Relaxed structures from a DFT study of the reaction O-HfCl3* + H2O → O-HfCl2(OH)* + HCl (co-reactant's ligand exchange; following O-H* + HfCl4 → O-HfCl3* + HCl; the grafted Hf is bonded to two O and one OH of the surface) on amorphous Ta2O5 with 4.7 OH per nm²

They can include metastable forms and reference structures, such as a clean host or a free molecule. Learned potentials proposed many of the starting structures, and made any amorphous part.

A slab (Cl3H13HfO67Ta24), relaxed in r2SCAN+rVV10 with the first 49 atoms held:
108
Lattice="11.1278 0 0 -0.443 11.4116 0 0 0 27.5" pbc="T T F"
H 3.724 9.519 6
H 2.882 7.387 6.176
O 2.842 9.295 6.318
O 2.924 6.495 6.567
H 0.595 9.244 6.573
H 1.854 0.684 7.546
O 0.745 9.534 7.479
H 6.773 5.905 7.679
O 9.882 7.999 7.74
O 7.698 6.181 7.752
O 4.599 10.292 7.785
O 2.536 0.328 8.125
O 4.84 5.154 8.054
Ta 2.679 9.712 8.248
Ta 3.183 6.081 8.387
O 7.596 0.341 8.471
O 9.711 10.951 8.577
H 5.228 4.592 8.747
O 1.61 5.16 8.701
O 10.525 2.332 8.774
O 10.202 5.142 8.752
Ta 9.133 6.652 8.841
O 3.209 7.957 8.753
Ta 5.841 0.005 9.033
O 1.934 2.64 8.963
Ta 10.502 9.309 9.037
O 4.866 1.625 9.154
Ta 9.224 1.087 9.33
Ta 0.372 3.85 9.551
O 7.918 2.576 9.663
O 1.227 9.526 9.707
Ta 3.028 1.444 9.814
O 8.508 8.423 9.819
O 3.427 10.754 9.916
O -0.254 7.551 10.128
O 3.652 5.792 10.381
O 8.093 5.994 10.474
O 5.946 4.169 10.618
O 5.814 10.594 10.649
Ta 7.89 4.029 10.814
O 9.86 3.814 10.904
O 9.649 0.663 11.041
O 5.704 8.032 10.97
O 10.435 9.963 11.014
O 1.763 1.004 11.234
O 3.557 2.826 11.165
O 1.224 3.877 11.188
Ta 7.494 7.897 11.373
O 2.809 8.551 11.393
Ta 4.332 4.62 11.556
Ta 0.795 8.418 11.564
Ta 4.35 9.554 11.592
Ta -0.226 11.405 12.224
O -0.049 2.044 12.515
O 1.269 6.773 12.45
O 7.739 9.393 12.457
O 8.006 3.519 12.592
O 3.718 11.1 12.625
Ta 1.949 2.704 12.697
O 10.227 8.064 12.729
O 0.972 9.975 12.727
O 5.363 5.544 12.883
Ta 10.035 3.575 12.985
O 2.933 4.567 12.964
O 9.994 5.413 12.961
O 7.698 6.797 12.99
O 4.928 8.947 13.337
O 1.571 0.882 13.727
O 3.58 2.232 13.668
O 9.682 11.129 13.7
O 0.804 3.902 13.849
Ta 1.763 5.807 14.048
Ta 9.661 6.964 14.086
Ta 3.414 0.398 14.199
Ta 8.207 10.109 14.183
Ta 6.535 5.876 14.319
O 3.117 7.105 14.284
O 6.635 11.113 14.274
O 9.421 3.085 14.748
O 0.16 6.61 14.926
O 8.658 8.422 14.929
O 2.821 9.934 14.95
Ta 4.065 8.584 14.989
O 6.301 4.16 15.135
O 8.342 5.58 15.107
O 5.783 7.134 15.414
O 4.839 0.642 15.504
Ta 7.982 3.617 15.839
O 2.385 5.275 15.849
Ta 6.533 0.136 16.146
H 1.383 0.66 16.128
O 7.343 1.866 16.148
O 2.323 0.875 16.167
O 8.025 10.64 16.202
O 5.358 9.487 16.257
H 1.935 4.623 16.394
H 3.22 6.765 16.696
O 3.647 7.644 16.817
H 8.236 9.972 16.879
H 2.702 0.463 16.952
O 8.537 4.083 17.558
Hf 5.616 7.852 17.556
O 6.35 0.067 18.015
Cl 7.978 8.093 17.968
H 8.076 4.685 18.159
Cl 5.606 5.531 18.179
H 5.697 10.837 18.709
Cl 4.894 8.909 19.553

A slab (Cl2H12HfO67Ta24), relaxed in r2SCAN+rVV10 with the first 49 atoms held:
106
Lattice="11.1278 0 0 -0.443 11.4116 0 0 0 27.5" pbc="T T F"
H 3.724 9.519 6
H 2.882 7.387 6.176
O 2.842 9.295 6.318
O 2.924 6.495 6.567
H 0.595 9.244 6.573
H 1.854 0.684 7.546
O 0.745 9.534 7.479
H 6.773 5.905 7.679
O 9.882 7.999 7.74
O 7.698 6.181 7.752
O 4.599 10.291 7.785
O 2.536 0.328 8.125
O 4.84 5.154 8.054
Ta 2.679 9.712 8.248
Ta 3.183 6.081 8.387
O 7.596 0.341 8.471
O 9.711 10.951 8.577
H 5.228 4.593 8.747
O 1.61 5.16 8.701
O 10.525 2.332 8.774
O 10.202 5.142 8.752
Ta 9.133 6.652 8.841
O 3.209 7.957 8.753
Ta 5.841 0.005 9.033
O 1.934 2.64 8.963
Ta 10.502 9.309 9.037
O 4.866 1.625 9.154
Ta 9.224 1.087 9.33
Ta 0.371 3.85 9.551
O 7.918 2.576 9.663
O 1.227 9.525 9.707
Ta 3.028 1.444 9.814
O 8.508 8.423 9.819
O 3.427 10.754 9.916
O -0.254 7.551 10.129
O 3.652 5.793 10.381
O 8.093 5.995 10.474
O 5.946 4.169 10.618
O 5.814 10.594 10.649
Ta 7.89 4.029 10.814
O 9.86 3.814 10.904
O 9.649 0.663 11.041
O 5.704 8.032 10.97
O 10.435 9.963 11.014
O 1.763 1.004 11.234
O 3.557 2.826 11.165
O 1.224 3.877 11.188
Ta 7.494 7.897 11.373
O 2.809 8.551 11.393
Ta 4.33 4.619 11.556
Ta 0.795 8.419 11.561
Ta 4.368 9.522 11.569
Ta -0.235 11.405 12.233
O 1.256 6.778 12.447
O -0.048 2.035 12.537
O 7.716 9.379 12.485
O 3.767 11.151 12.522
O 8.002 3.506 12.587
Ta 1.944 2.717 12.705
O 10.215 8.076 12.721
O 0.984 9.99 12.719
O 5.352 5.572 12.869
Ta 10.03 3.573 12.993
O 2.927 4.582 12.964
O 9.972 5.413 12.955
O 7.695 6.8 12.983
O 4.882 8.979 13.338
O 3.579 2.244 13.639
O 9.65 11.124 13.69
O 1.59 0.887 13.779
O 0.792 3.915 13.844
Ta 3.437 0.366 14.071
Ta 1.757 5.816 14.055
Ta 9.654 6.966 14.069
Ta 8.167 10.137 14.203
O 6.604 11.157 14.24
Ta 6.503 5.922 14.32
O 3.08 7.139 14.297
O 9.406 3.135 14.757
O 0.142 6.606 14.922
O 2.766 9.991 14.926
O 8.669 8.434 14.954
Ta 4.014 8.627 15.011
O 6.256 4.219 15.144
O 8.311 5.626 15.119
O 5.748 7.212 15.368
O 4.723 0.681 15.478
Ta 7.939 3.646 15.829
O 2.369 5.275 15.846
Ta 6.437 0.18 16.111
O 7.28 1.899 16.057
O 5.272 9.583 16.237
O 7.91 10.632 16.209
H 1.914 4.644 16.409
H 3.246 6.816 16.729
H 8.15 8.017 16.67
O 3.658 7.701 16.825
H 8.028 9.948 16.899
O 7.595 8.21 17.443
O 8.44 4.063 17.573
Hf 5.676 7.948 17.565
O 6.296 0.19 17.975
H 7.888 4.56 18.196
Cl 5.672 5.628 18.223
H 5.695 11.001 18.717
Cl 5.224 9.021 19.63

A slab (Cl2H12HfO67Ta24), relaxed in r2SCAN+rVV10 with the first 49 atoms held:
106
Lattice="11.1278 0 0 -0.443 11.4116 0 0 0 27.5" pbc="T T F"
H 3.724 9.519 6
H 2.882 7.387 6.176
O 2.842 9.295 6.318
O 2.924 6.495 6.567
H 0.595 9.244 6.573
H 1.854 0.684 7.546
O 0.745 9.534 7.479
H 6.773 5.905 7.679
O 9.882 7.999 7.74
O 7.698 6.181 7.752
O 4.599 10.291 7.785
O 2.536 0.328 8.125
O 4.84 5.154 8.054
Ta 2.679 9.712 8.248
Ta 3.183 6.081 8.387
O 7.596 0.341 8.471
O 9.711 10.951 8.577
H 5.228 4.593 8.747
O 1.61 5.16 8.701
O 10.525 2.332 8.774
O 10.202 5.142 8.752
Ta 9.133 6.652 8.841
O 3.209 7.957 8.753
Ta 5.841 0.005 9.033
O 1.934 2.64 8.963
Ta 10.502 9.309 9.037
O 4.866 1.625 9.154
Ta 9.224 1.087 9.33
Ta 0.371 3.85 9.551
O 7.918 2.576 9.663
O 1.227 9.525 9.707
Ta 3.028 1.444 9.814
O 8.508 8.423 9.819
O 3.427 10.754 9.916
O -0.254 7.551 10.129
O 3.652 5.793 10.381
O 8.093 5.995 10.474
O 5.946 4.169 10.618
O 5.814 10.594 10.649
Ta 7.89 4.029 10.814
O 9.86 3.814 10.904
O 9.649 0.663 11.041
O 5.704 8.032 10.97
O 10.435 9.963 11.014
O 1.763 1.004 11.234
O 3.557 2.826 11.165
O 1.224 3.877 11.188
Ta 7.494 7.897 11.373
O 2.809 8.551 11.393
Ta 4.328 4.618 11.557
Ta 0.791 8.417 11.562
Ta 4.369 9.521 11.564
Ta -0.228 11.403 12.231
O 1.255 6.776 12.449
O -0.039 2.036 12.547
O 7.712 9.398 12.456
O 3.779 11.147 12.531
O 8.001 3.502 12.586
Ta 1.948 2.719 12.708
O 10.21 8.06 12.716
O 0.98 9.983 12.722
O 5.354 5.556 12.877
Ta 10.023 3.573 12.996
O 2.923 4.582 12.965
O 9.966 5.409 12.983
O 7.685 6.804 12.988
O 4.891 8.963 13.328
O 3.596 2.252 13.64
O 9.658 11.128 13.68
O 1.613 0.884 13.781
O 0.793 3.915 13.852
Ta 3.463 0.381 14.081
Ta 1.742 5.817 14.057
Ta 9.635 6.983 14.087
Ta 8.164 10.146 14.183
Ta 6.506 5.904 14.326
O 3.086 7.126 14.297
O 6.588 11.159 14.254
O 9.389 3.108 14.756
O 0.137 6.627 14.921
O 8.63 8.454 14.912
O 2.791 9.993 14.926
Ta 4.023 8.617 14.993
O 6.267 4.195 15.147
O 8.31 5.61 15.117
O 5.736 7.165 15.398
O 4.74 0.681 15.507
Ta 7.948 3.643 15.847
O 2.347 5.286 15.859
Ta 6.461 0.175 16.128
O 7.275 1.904 16.16
O 5.34 9.534 16.188
O 7.967 10.692 16.179
H 1.874 4.659 16.413
H 3.217 6.831 16.726
O 3.627 7.717 16.831
H 8.214 10.063 16.88
O 8.485 4.119 17.568
Hf 5.634 7.943 17.557
O 6.291 0.024 17.992
Cl 7.997 8.174 17.973
H 8.012 4.722 18.159
Cl 5.581 5.634 18.253
H 5.619 10.704 18.592
O 5.057 8.971 19.098
H 4.224 9.054 19.565

A slab (Cl2H12HfO67Ta24), relaxed in r2SCAN+rVV10 with the first 49 atoms held:
106
Lattice="11.1278 0 0 -0.443 11.4116 0 0 0 27.5" pbc="T T F"
H 3.724 9.519 6
H 2.882 7.387 6.176
O 2.842 9.295 6.318
O 2.924 6.495 6.567
H 0.595 9.244 6.573
H 1.854 0.684 7.546
O 0.745 9.534 7.479
H 6.773 5.905 7.679
O 9.882 7.999 7.74
O 7.698 6.181 7.752
O 4.599 10.291 7.785
O 2.536 0.328 8.125
O 4.84 5.154 8.054
Ta 2.679 9.712 8.248
Ta 3.183 6.081 8.387
O 7.596 0.341 8.471
O 9.711 10.951 8.577
H 5.228 4.593 8.747
O 1.61 5.16 8.701
O 10.525 2.332 8.774
O 10.202 5.142 8.752
Ta 9.133 6.652 8.841
O 3.209 7.957 8.753
Ta 5.841 0.005 9.033
O 1.934 2.64 8.963
Ta 10.502 9.309 9.037
O 4.866 1.625 9.154
Ta 9.224 1.087 9.33
Ta 0.371 3.85 9.551
O 7.918 2.576 9.663
O 1.227 9.525 9.707
Ta 3.028 1.444 9.814
O 8.508 8.423 9.819
O 3.427 10.754 9.916
O -0.254 7.551 10.129
O 3.652 5.793 10.381
O 8.093 5.995 10.474
O 5.946 4.169 10.618
O 5.814 10.594 10.649
Ta 7.89 4.029 10.814
O 9.86 3.814 10.904
O 9.649 0.663 11.041
O 5.704 8.032 10.97
O 10.435 9.963 11.014
O 1.763 1.004 11.234
O 3.557 2.826 11.165
O 1.224 3.877 11.188
Ta 7.494 7.897 11.373
O 2.809 8.551 11.393
Ta 4.329 4.618 11.557
Ta 0.79 8.417 11.562
Ta 4.369 9.521 11.564
Ta -0.23 11.403 12.232
O 1.256 6.775 12.447
O -0.039 2.036 12.546
O 7.71 9.399 12.456
O 3.779 11.147 12.532
O 8 3.502 12.586
Ta 1.948 2.718 12.707
O 10.21 8.058 12.712
O 0.978 9.982 12.724
O 5.355 5.551 12.879
Ta 10.023 3.572 12.995
O 2.922 4.582 12.964
O 9.966 5.408 12.98
O 7.684 6.804 12.987
O 4.894 8.964 13.329
O 3.595 2.25 13.64
O 9.654 11.13 13.681
O 1.612 0.882 13.781
O 0.792 3.914 13.851
Ta 3.462 0.379 14.082
Ta 1.741 5.816 14.055
Ta 9.636 6.982 14.085
Ta 8.16 10.146 14.183
Ta 6.507 5.906 14.327
O 3.085 7.126 14.294
O 6.582 11.155 14.261
O 9.387 3.107 14.754
O 0.137 6.627 14.92
O 8.634 8.456 14.905
O 2.794 9.991 14.925
Ta 4.024 8.613 14.992
O 8.313 5.608 15.113
O 6.265 4.2 15.162
O 5.738 7.17 15.392
O 4.739 0.685 15.508
Ta 7.948 3.644 15.848
O 2.342 5.287 15.859
Ta 6.456 0.179 16.135
O 7.282 1.903 16.167
O 5.325 9.537 16.213
O 7.956 10.676 16.187
H 1.86 4.668 16.415
H 3.211 6.826 16.727
O 3.623 7.712 16.825
H 8.207 10.038 16.878
O 8.488 4.134 17.565
Hf 5.609 7.955 17.578
Cl 8.003 8.057 17.899
O 6.275 0.043 17.998
H 8.072 4.8 18.129
Cl 5.514 5.665 18.311
H 5.578 10.726 18.594
O 5.135 9.022 19.124
H 4.987 8.913 20.063

A slab (Cl2H12HfO67Ta24), relaxed in r2SCAN+rVV10 with the first 49 atoms held:
106
Lattice="11.1278 0 0 -0.443 11.4116 0 0 0 27.5" pbc="T T F"
H 3.724 9.519 6
H 2.882 7.387 6.176
O 2.842 9.295 6.318
O 2.924 6.495 6.567
H 0.595 9.244 6.573
H 1.854 0.684 7.546
O 0.745 9.534 7.479
H 6.773 5.905 7.679
O 9.882 7.999 7.74
O 7.698 6.181 7.752
O 4.599 10.292 7.785
O 2.536 0.328 8.125
O 4.84 5.154 8.054
Ta 2.679 9.712 8.248
Ta 3.183 6.081 8.387
O 7.596 0.341 8.471
O 9.711 10.951 8.577
H 5.228 4.592 8.747
O 1.61 5.16 8.701
O 10.525 2.332 8.774
O 10.202 5.142 8.752
Ta 9.133 6.652 8.841
O 3.209 7.957 8.753
Ta 5.841 0.005 9.033
O 1.934 2.64 8.963
Ta 10.502 9.309 9.037
O 4.866 1.625 9.154
Ta 9.224 1.087 9.33
Ta 0.372 3.85 9.551
O 7.918 2.576 9.663
O 1.227 9.526 9.707
Ta 3.028 1.444 9.814
O 8.508 8.423 9.819
O 3.427 10.754 9.916
O -0.254 7.551 10.128
O 3.652 5.792 10.381
O 8.093 5.994 10.474
O 5.946 4.169 10.618
O 5.814 10.594 10.649
Ta 7.89 4.029 10.814
O 9.86 3.814 10.904
O 9.649 0.663 11.041
O 5.704 8.032 10.97
O 10.435 9.963 11.014
O 1.763 1.004 11.234
O 3.557 2.826 11.165
O 1.224 3.877 11.188
Ta 7.494 7.897 11.373
O 2.809 8.551 11.393
Ta 4.317 4.607 11.553
Ta 0.797 8.399 11.574
Ta 4.36 9.526 11.558
Ta -0.201 11.404 12.203
O 1.299 6.797 12.5
O 7.702 9.386 12.482
O 3.768 11.179 12.506
O -0.06 2.034 12.555
O 7.989 3.499 12.587
Ta 1.926 2.74 12.718
O 10.228 8.064 12.734
O 1.01 9.987 12.705
O 5.367 5.508 12.879
Ta 10.001 3.567 13.016
O 2.903 4.623 12.954
O 9.953 5.407 12.984
O 7.698 6.806 12.99
O 4.831 8.995 13.331
O 3.558 2.289 13.658
O 9.737 11.087 13.693
O 1.608 0.884 13.768
O 0.766 3.915 13.847
Ta 3.453 0.384 14.06
Ta 1.751 5.81 14.133
Ta 9.641 6.976 14.095
O 6.723 11.356 14.132
Ta 8.235 10.155 14.183
Ta 6.497 5.923 14.314
O 2.951 7.21 14.597
O 9.359 3.153 14.79
O 8.673 8.467 14.948
O 0.121 6.579 14.959
O 2.892 10.071 14.991
Ta 4.104 8.626 15.065
O 8.315 5.656 15.15
O 5.658 7.232 15.206
O 6.268 4.246 15.25
O 4.822 0.805 15.406
O 2.37 5.011 15.785
Ta 6.546 0.288 15.915
Ta 7.958 3.739 15.923
H 2.151 4.146 16.137
O 5.47 9.741 16.05
O 8.033 10.771 16.101
O 7.315 1.982 16.327
H 8.096 10.111 16.871
O 3.905 8.16 17.096
H 3.564 7.29 17.339
O 8.432 4.283 17.645
O 5.916 11.187 17.894
H 8.234 8.328 18.01
Hf 5.692 8.971 17.996
O 7.69 9.118 17.979
H 7.981 4.994 18.132
Cl 6.178 6.577 18.389
H 6.653 0.302 18.643
Cl 4.796 9.432 20.124

A slab (Cl2H12HfO67Ta24), relaxed in r2SCAN+rVV10 with the first 49 atoms held:
106
Lattice="11.1278 0 0 -0.443 11.4116 0 0 0 27.5" pbc="T T F"
H 3.724 9.519 6
H 2.882 7.387 6.176
O 2.842 9.295 6.318
O 2.924 6.495 6.567
H 0.595 9.244 6.573
H 1.854 0.684 7.546
O 0.745 9.534 7.479
H 6.773 5.905 7.679
O 9.882 7.999 7.74
O 7.698 6.181 7.752
O 4.599 10.291 7.785
O 2.536 0.328 8.125
O 4.84 5.154 8.054
Ta 2.679 9.712 8.248
Ta 3.183 6.081 8.387
O 7.596 0.341 8.471
O 9.711 10.951 8.577
H 5.228 4.593 8.747
O 1.61 5.16 8.701
O 10.525 2.332 8.774
O 10.202 5.142 8.752
Ta 9.133 6.652 8.841
O 3.209 7.957 8.753
Ta 5.841 0.005 9.033
O 1.934 2.64 8.963
Ta 10.502 9.309 9.037
O 4.866 1.625 9.154
Ta 9.224 1.087 9.33
Ta 0.371 3.85 9.551
O 7.918 2.576 9.663
O 1.227 9.525 9.707
Ta 3.028 1.444 9.814
O 8.508 8.423 9.819
O 3.427 10.754 9.916
O -0.254 7.551 10.129
O 3.652 5.793 10.381
O 8.093 5.995 10.474
O 5.946 4.169 10.618
O 5.814 10.594 10.649
Ta 7.89 4.029 10.814
O 9.86 3.814 10.904
O 9.649 0.663 11.041
O 5.704 8.032 10.97
O 10.435 9.963 11.014
O 1.763 1.004 11.234
O 3.557 2.826 11.165
O 1.224 3.877 11.188
Ta 7.494 7.897 11.373
O 2.809 8.551 11.393
Ta 4.329 4.614 11.554
Ta 0.792 8.422 11.56
Ta 4.368 9.523 11.565
Ta -0.231 11.404 12.233
O 1.257 6.774 12.443
O -0.041 2.036 12.546
O 7.715 9.393 12.462
O 3.777 11.159 12.524
O 7.996 3.508 12.587
Ta 1.945 2.72 12.71
O 10.22 8.06 12.719
O 0.981 9.986 12.72
O 5.363 5.538 12.88
Ta 10.024 3.572 13
O 2.926 4.584 12.965
O 9.971 5.409 12.97
O 7.689 6.801 12.984
O 4.888 8.982 13.329
O 3.592 2.259 13.649
O 9.659 11.124 13.687
O 1.612 0.886 13.777
O 0.795 3.916 13.851
Ta 1.758 5.828 14.044
Ta 3.465 0.385 14.078
Ta 9.646 6.973 14.084
Ta 8.17 10.132 14.191
Ta 6.513 5.907 14.321
O 3.098 7.131 14.279
O 6.594 11.141 14.271
O 9.385 3.103 14.75
O 0.147 6.616 14.921
O 8.641 8.439 14.909
O 2.777 10.003 14.919
Ta 4.018 8.636 15
O 8.312 5.592 15.104
O 6.242 4.211 15.186
O 5.74 7.19 15.364
O 4.747 0.672 15.505
Ta 7.927 3.618 15.841
O 2.361 5.299 15.869
Ta 6.449 0.134 16.147
O 7.285 1.878 16.155
O 5.301 9.525 16.234
O 7.948 10.633 16.204
H 1.803 4.737 16.415
H 3.136 6.837 16.676
O 3.589 7.702 16.794
H 8.194 9.986 16.887
Hf 5.589 7.788 17.549
O 8.416 4.144 17.562
H 4.976 5.145 17.653
O 5.494 5.903 17.928
Cl 7.979 7.947 17.894
O 6.286 0.071 18.01
H 8.185 4.968 18.01
H 5.624 10.834 18.697
Cl 4.954 8.875 19.57
